Relaxed structures: Ni(111) on ZrO2(210) (polar orthorhombic hafnia structure)

The metal film is strained to fit the substrate, and the learned potential PET-MAD placed it. DFT then relaxed the substrate's upper half and the film's two nearest planes, with the rest of the film rigid.

The substrate's slab alone (64 O and 32 Zr atoms), relaxed in r2SCAN+rVV10:
96
Lattice="0 5.0843 0 -22.8257 0 0 0 0 27.5391" pbc="T T F"
O -12.553 0.905 5.537
O -1.14 0.905 5.537
O -18.388 1.186 5.5
O -6.975 1.186 5.5
Zr -16.84 0.148 6.143
Zr -5.427 0.148 6.143
O -15.247 1.357 6.306
O -3.834 1.357 6.306
Zr -22.603 2.089 6.309
Zr -11.19 2.089 6.309
O -20.995 0.937 6.485
O -9.582 0.937 6.485
O -15.121 3.948 6.546
O -3.708 3.948 6.546
O -20.943 3.463 6.622
O -9.53 3.463 6.622
Zr -19.296 2.297 6.917
Zr -7.883 2.297 6.917
O -17.606 3.498 6.891
O -6.193 3.498 6.891
Zr -13.618 0.109 7.046
Zr -2.205 0.109 7.046
O -12.331 3.475 7.254
O -0.918 3.475 7.254
O -17.158 0.954 7.963
O -11.688 0.999 8.043
O -5.745 0.954 7.963
O -0.275 0.999 8.043
Zr -15.754 2.63 7.973
Zr -4.341 2.63 7.973
Zr -21.24 4.919 8.22
Zr -9.827 4.919 8.22
O -19.659 1.211 8.626
O -8.247 1.211 8.626
O -14.245 1.285 8.72
O -2.832 1.285 8.72
O -19.556 3.771 8.846
O -8.144 3.771 8.846
O -14.178 3.809 9.026
O -2.765 3.809 9.026
Zr -12.496 2.549 9.271
Zr -1.084 2.549 9.271
O -22.022 3.28 9.332
O -10.61 3.28 9.332
Zr -18.053 0.007 9.559
Zr -6.64 0.007 9.559
O -16.92 3.253 9.575
O -5.507 3.253 9.575
O -21.51 0.754 10.287
O -10.098 0.754 10.287
Zr -20.319 2.48 10.34
Zr -8.906 2.48 10.34
Zr -14.397 0.078 10.595
Zr -2.984 0.078 10.595
O -16.315 0.753 10.562
O -4.902 0.753 10.562
O -12.746 1.314 10.899
O -1.333 1.314 10.899
O -18.791 1.206 11.067
O -7.379 1.206 11.067
O -12.689 3.873 11.183
O -1.276 3.873 11.183
O -18.69 3.732 11.284
O -7.277 3.732 11.284
Zr -17.088 2.395 11.679
Zr -5.676 2.395 11.679
O -15.237 3.588 11.843
O -3.824 3.588 11.843
O -21.192 3.515 11.924
O -9.779 3.515 11.924
Zr -22.594 0.106 11.955
Zr -11.181 0.106 11.955
O -14.615 0.995 12.627
O -3.202 0.995 12.627
Zr -13.322 2.693 12.857
Zr -1.909 2.693 12.857
O -20.745 0.975 12.969
O -9.332 0.975 12.969
Zr -19.041 4.842 12.971
Zr -7.628 4.842 12.971
O -17.407 0.941 13.276
O -5.994 0.941 13.276
O -11.82 1.435 13.368
O -0.407 1.435 13.368
O -17.341 3.501 13.414
O -5.928 3.501 13.414
O -11.677 3.927 13.601
O -0.264 3.927 13.601
Zr -15.742 4.671 13.564
Zr -4.329 4.671 13.564
Zr -21.502 2.708 13.743
Zr -10.09 2.708 13.743
O -14.373 3.502 14.357
O -2.96 3.502 14.357
O -19.962 3.749 14.394
O -8.55 3.749 14.394

The strained film alone (88 Ni atoms), relaxed in r2SCAN+rVV10:
88
Lattice="0 5.0843 0 -22.8257 0 0 0 0 27.5391" pbc="T T F"
Ni -1.008 0.175 16.654
Ni -5.158 0.406 16.654
Ni -9.309 0.637 16.654
Ni -13.459 0.868 16.654
Ni -17.609 1.1 16.654
Ni -21.759 1.331 16.654
Ni -3.083 1.562 16.654
Ni -7.233 1.793 16.654
Ni -11.384 2.024 16.654
Ni -15.534 2.255 16.654
Ni -19.684 2.486 16.654
Ni -1.008 2.717 16.654
Ni -5.158 2.948 16.654
Ni -9.309 3.179 16.654
Ni -13.459 3.411 16.654
Ni -17.609 3.642 16.654
Ni -21.759 3.873 16.654
Ni -3.083 4.104 16.654
Ni -7.233 4.335 16.654
Ni -11.384 4.566 16.654
Ni -15.534 4.797 16.654
Ni -19.684 5.028 16.654
Ni -22.416 0.058 18.627
Ni -3.74 0.289 18.627
Ni -7.89 0.52 18.627
Ni -12.04 0.751 18.627
Ni -16.191 0.982 18.627
Ni -20.341 1.214 18.627
Ni -1.665 1.445 18.627
Ni -5.815 1.676 18.627
Ni -9.965 1.907 18.627
Ni -14.116 2.138 18.627
Ni -18.266 2.369 18.627
Ni -22.416 2.6 18.627
Ni -3.74 2.831 18.627
Ni -7.89 3.062 18.627
Ni -12.04 3.294 18.627
Ni -16.191 3.525 18.627
Ni -20.341 3.756 18.627
Ni -1.665 3.987 18.627
Ni -5.815 4.218 18.627
Ni -9.965 4.449 18.627
Ni -14.116 4.68 18.627
Ni -18.266 4.911 18.627
Ni -2.322 0.174 20.609
Ni -6.472 0.405 20.609
Ni -10.622 0.636 20.609
Ni -14.773 0.867 20.609
Ni -18.923 1.099 20.609
Ni -0.247 1.33 20.609
Ni -4.397 1.561 20.609
Ni -8.547 1.792 20.609
Ni -12.697 2.023 20.609
Ni -16.848 2.254 20.609
Ni -20.998 2.485 20.609
Ni -2.322 2.716 20.609
Ni -6.472 2.947 20.609
Ni -10.622 3.179 20.609
Ni -14.773 3.41 20.609
Ni -18.923 3.641 20.609
Ni -0.247 3.872 20.609
Ni -4.397 4.103 20.609
Ni -8.547 4.334 20.609
Ni -12.697 4.565 20.609
Ni -16.848 4.796 20.609
Ni -20.998 5.027 20.609
Ni -0.939 0.097 22.61
Ni -5.089 0.328 22.61
Ni -9.239 0.559 22.61
Ni -13.389 0.79 22.61
Ni -17.539 1.022 22.61
Ni -21.689 1.253 22.61
Ni -3.014 1.484 22.61
Ni -7.164 1.715 22.61
Ni -11.314 1.946 22.61
Ni -15.464 2.177 22.61
Ni -19.614 2.408 22.61
Ni -0.939 2.639 22.61
Ni -5.089 2.87 22.61
Ni -9.239 3.102 22.61
Ni -13.389 3.333 22.61
Ni -17.539 3.564 22.61
Ni -21.689 3.795 22.61
Ni -3.014 4.026 22.61
Ni -7.164 4.257 22.61
Ni -11.314 4.488 22.61
Ni -15.464 4.719 22.61
Ni -19.614 4.95 22.61
